Relaxed structures: P4/nmm LaOF(001) on F-43m DyNiSb(100)

5 cells of LaOF(001) on 4 of DyNiSb(100), with [120] along [01-1]; the film is strained by −1.9% and −1.9% in the plane and +1.6% along its normal. The learned potential PET-MAD placed the film on the substrate, for up to three pairs of terminations. DFT then relaxed up to 6 Å on each side of the interface, with the rest of the substrate held and the rest of the film rigid, and the same atoms of each slab alone.

The interface (28 Dy, 40 F, 40 La, 28 Ni, 40 O and 28 Sb atoms), relaxed in r2SCAN+rVV10:
204
Lattice="0 8.9006 0 -8.9006 0 0 0 0 60.48" pbc="T T F"
Ni -6.674 0.003 7.55
Ni -2.224 4.453 7.55
Dy -4.367 0.003 8.74
Dy -0.086 0.004 8.74
Sb -6.678 2.218 8.697
Sb -2.228 2.236 8.699
Dy -8.818 4.453 8.74
Dy -4.537 4.454 8.74
Sb -6.679 6.686 8.699
Sb -2.227 6.668 8.697
Ni -4.45 2.228 10.315
Ni 0 2.228 10.315
Ni -4.451 6.678 10.315
Ni 0 6.678 10.315
Sb -4.445 0 11.88
Sb -0.01 0.001 11.88
Dy -6.676 2.219 11.879
Dy -2.227 2.232 11.879
Sb -8.895 4.45 11.88
Sb -4.461 4.451 11.88
Dy -6.677 6.683 11.879
Dy -2.225 6.669 11.879
Ni -6.675 0 13.452
Ni -2.225 0 13.452
Ni -6.675 4.45 13.452
Ni -2.225 4.45 13.452
Dy -4.45 0 15.025
Dy 0 0 15.025
Sb -6.675 2.225 15.025
Sb -2.225 2.225 15.025
Dy -4.45 4.45 15.025
Dy 0 4.45 15.025
Sb -6.675 6.675 15.025
Sb -2.225 6.675 15.025
Ni -4.45 2.225 16.599
Ni 0 2.225 16.599
Ni -4.45 6.675 16.599
Ni 0 6.675 16.599
Sb -4.45 0 18.172
Sb 0 0 18.172
Dy -6.675 2.225 18.172
Dy -2.225 2.225 18.172
Sb -4.45 4.45 18.172
Sb 0 4.45 18.172
Dy -6.675 6.675 18.172
Dy -2.225 6.675 18.172
Ni -6.675 0 19.745
Ni -2.225 0 19.745
Ni -6.675 4.45 19.745
Ni -2.225 4.45 19.745
Dy -4.45 0 21.319
Dy 0 0 21.319
Sb -6.675 2.225 21.319
Sb -2.225 2.225 21.319
Dy -4.45 4.45 21.319
Dy 0 4.45 21.319
Sb -6.675 6.675 21.319
Sb -2.225 6.675 21.319
Ni -4.45 2.225 22.892
Ni 0 2.225 22.892
Ni -4.45 6.675 22.892
Ni 0 6.675 22.892
Dy -6.691 2.214 24.446
Dy -2.212 2.208 24.441
Sb -4.454 0.015 24.537
Sb -4.45 4.431 24.45
Sb -0.002 4.47 24.451
Dy -6.655 6.688 24.452
Dy -2.247 6.685 24.455
Sb -0.002 8.881 24.482
Ni -2.225 4.446 25.98
Ni -6.679 4.454 25.986
Ni -6.677 0.003 26.052
Ni -2.246 8.894 26.063
Sb -2.163 2.245 27.544
Sb -6.744 2.257 27.563
Dy -4.439 4.262 27.595
Dy -8.881 4.599 27.604
Sb -2.289 6.629 27.6
Sb -6.629 6.659 27.592
Dy -0.026 8.754 27.643
Dy -4.484 0.177 27.878
Ni -0.006 2.246 28.763
Ni -4.467 6.572 28.78
F -5.948 0.366 29.828
F -3.307 0.448 29.822
F -4.318 4.099 29.828
F -8.61 4.61 29.838
F -0.201 8.124 29.769
La -2.851 2.523 31.191
La -6.391 4.385 31.209
La -1.007 6.225 31.219
La -8.064 0.801 31.252
La -4.607 7.938 31.324
O -1.931 4.363 32.398
O -1.025 1.7 32.454
O -7.247 2.638 32.475
O -4.601 3.453 32.508
O -8.17 5.294 32.515
O -5.507 6.096 32.503
O -2.783 7.033 32.524
O -0.122 7.937 32.546
O -3.7 0.826 32.583
O -6.375 8.817 32.614
La -0.165 3.492 33.736
La -5.479 1.723 33.835
La -3.69 5.229 33.759
La -7.27 7.024 33.841
La -1.903 8.832 33.807
F -3.701 0.811 35.458
F -1.031 1.7 35.457
F -7.261 2.591 35.458
F -4.591 3.48 35.457
F -1.921 4.371 35.458
F -8.151 5.26 35.457
F -5.481 6.151 35.458
F -2.811 7.04 35.457
F -0.141 7.931 35.458
F -6.371 8.821 35.457
La -8.151 0.81 37.121
La -2.811 2.59 37.121
La -6.371 4.371 37.121
La -1.031 6.151 37.121
La -4.591 7.931 37.121
O -3.701 0.811 38.403
O -1.03 1.699 38.404
O -7.262 2.591 38.403
O -4.591 3.479 38.404
O -1.921 4.371 38.403
O -8.151 5.26 38.404
O -5.481 6.151 38.403
O -2.811 7.04 38.404
O -0.141 7.932 38.403
O -6.371 8.82 38.404
La -5.482 1.7 39.686
La -0.141 3.48 39.686
La -3.702 5.26 39.686
La -7.262 7.04 39.686
La -1.922 8.82 39.686
F -1.031 1.7 41.349
F -4.591 3.48 41.349
F -8.151 5.26 41.349
F -2.811 7.04 41.349
F -6.371 8.821 41.349
F -3.701 0.811 41.35
F -7.261 2.591 41.35
F -1.921 4.371 41.35
F -5.481 6.151 41.35
F -0.141 7.931 41.35
La -8.151 0.81 43.013
La -2.811 2.59 43.013
La -6.371 4.371 43.013
La -1.031 6.151 43.013
La -4.591 7.931 43.013
O -3.701 0.811 44.295
O -1.03 1.699 44.297
O -7.262 2.591 44.295
O -4.591 3.479 44.297
O -1.921 4.371 44.295
O -8.151 5.26 44.297
O -5.481 6.151 44.295
O -2.811 7.04 44.297
O -0.141 7.932 44.295
O -6.371 8.82 44.297
La -5.482 1.7 45.578
La -0.141 3.48 45.578
La -3.702 5.26 45.578
La -7.262 7.04 45.578
La -1.922 8.82 45.578
F -3.701 0.811 47.242
F -1.031 1.7 47.241
F -7.261 2.591 47.242
F -4.591 3.48 47.241
F -1.921 4.371 47.242
F -8.151 5.26 47.241
F -5.481 6.151 47.242
F -2.811 7.04 47.241
F -0.141 7.931 47.242
F -6.371 8.821 47.241
La -8.153 0.811 48.919
La -2.812 2.591 48.919
La -6.372 4.371 48.919
La -1.032 6.151 48.919
La -4.592 7.931 48.919
O -1.034 1.695 50.096
O -4.594 3.475 50.096
O -8.155 5.255 50.096
O -2.814 7.035 50.096
O -6.375 8.815 50.096
O -3.705 0.807 50.309
O -7.265 2.587 50.309
O -1.925 4.367 50.309
O -5.485 6.147 50.309
O -0.144 7.928 50.309
La -5.483 1.701 51.506
La -0.142 3.481 51.506
La -3.703 5.261 51.506
La -7.263 7.041 51.506
La -1.923 8.821 51.506
F -1.059 1.709 52.883
F -4.619 3.489 52.883
F -8.179 5.269 52.883
F -2.839 7.05 52.883
F -6.399 8.83 52.883

The strained slab of P4/nmm LaOF(001) alone (40 F, 40 La and 40 O atoms), relaxed in r2SCAN+rVV10:
120
Lattice="0 8.9006 0 -8.9006 0 0 0 0 36" pbc="T T F"
F -2.836 0.401 6.561
F -8.55 4.228 6.626
F -4.202 4.311 6.558
F -7.971 7.522 6.623
F -5.762 1.554 6.965
La -8.065 0.76 7.833
La -2.977 2.55 7.77
La -6.348 4.253 7.778
La -0.821 6.131 7.779
La -4.584 8.095 7.805
O -5.465 6.153 8.93
O -2.785 7.078 8.911
O -1.054 1.678 8.952
O -1.924 4.377 8.96
O -7.296 2.579 9.13
O -8.125 5.263 9.145
O -0.118 7.926 9.135
O -6.375 8.799 9.143
O -3.746 0.816 9.178
O -4.61 3.456 9.18
La -0.193 3.459 10.316
La -3.684 5.298 10.253
La -1.908 8.816 10.327
La -5.513 1.711 10.441
La -7.225 7.006 10.383
F -3.709 0.805 12.015
F -1.039 1.694 12.014
F -7.27 2.585 12.015
F -4.599 3.474 12.014
F -1.929 4.365 12.015
F -8.16 5.255 12.014
F -5.489 6.145 12.015
F -2.819 7.035 12.014
F -0.149 7.926 12.015
F -6.38 8.815 12.014
La -8.159 0.805 13.678
La -2.819 2.585 13.678
La -6.379 4.365 13.678
La -1.039 6.145 13.678
La -4.599 7.925 13.678
O -3.71 0.805 14.96
O -1.039 1.694 14.961
O -7.27 2.586 14.96
O -4.599 3.474 14.961
O -1.929 4.366 14.96
O -8.159 5.254 14.961
O -5.49 6.146 14.96
O -2.819 7.034 14.961
O -0.149 7.926 14.96
O -6.379 8.814 14.961
La -5.49 1.694 16.242
La -0.15 3.474 16.242
La -3.71 5.255 16.242
La -7.27 7.035 16.242
La -1.93 8.815 16.242
F -3.709 0.805 17.907
F -1.039 1.694 17.906
F -7.27 2.585 17.907
F -4.599 3.474 17.906
F -1.929 4.365 17.907
F -8.16 5.255 17.906
F -5.489 6.145 17.907
F -2.819 7.035 17.906
F -0.149 7.926 17.907
F -6.38 8.815 17.906
La -8.159 0.805 19.57
La -2.819 2.585 19.57
La -6.379 4.365 19.57
La -1.039 6.145 19.57
La -4.599 7.925 19.57
O -3.71 0.805 20.852
O -1.039 1.694 20.854
O -7.27 2.586 20.852
O -4.599 3.474 20.854
O -1.929 4.366 20.852
O -8.159 5.254 20.854
O -5.49 6.146 20.852
O -2.819 7.034 20.854
O -0.149 7.926 20.852
O -6.379 8.814 20.854
La -5.49 1.694 22.134
La -0.15 3.474 22.134
La -3.71 5.255 22.134
La -7.27 7.035 22.134
La -1.93 8.815 22.134
F -3.709 0.805 23.799
F -1.039 1.694 23.798
F -7.27 2.585 23.799
F -4.599 3.474 23.798
F -1.929 4.365 23.799
F -8.16 5.255 23.798
F -5.489 6.145 23.799
F -2.819 7.035 23.798
F -0.149 7.926 23.799
F -6.38 8.815 23.798
La -8.161 0.805 25.476
La -2.821 2.585 25.476
La -6.381 4.365 25.476
La -1.04 6.145 25.476
La -4.601 7.926 25.476
O -1.042 1.689 26.653
O -4.603 3.469 26.653
O -8.163 5.249 26.653
O -2.823 7.029 26.653
O -6.383 8.81 26.653
O -3.713 0.801 26.866
O -7.273 2.582 26.866
O -1.933 4.362 26.866
O -5.493 6.142 26.866
O -0.153 7.922 26.866
La -5.491 1.695 28.063
La -0.151 3.475 28.063
La -3.711 5.255 28.063
La -7.271 7.035 28.063
La -1.931 8.816 28.063
F -1.067 1.704 29.44
F -4.628 3.484 29.44
F -8.188 5.264 29.44
F -2.847 7.044 29.44
F -6.408 8.824 29.44
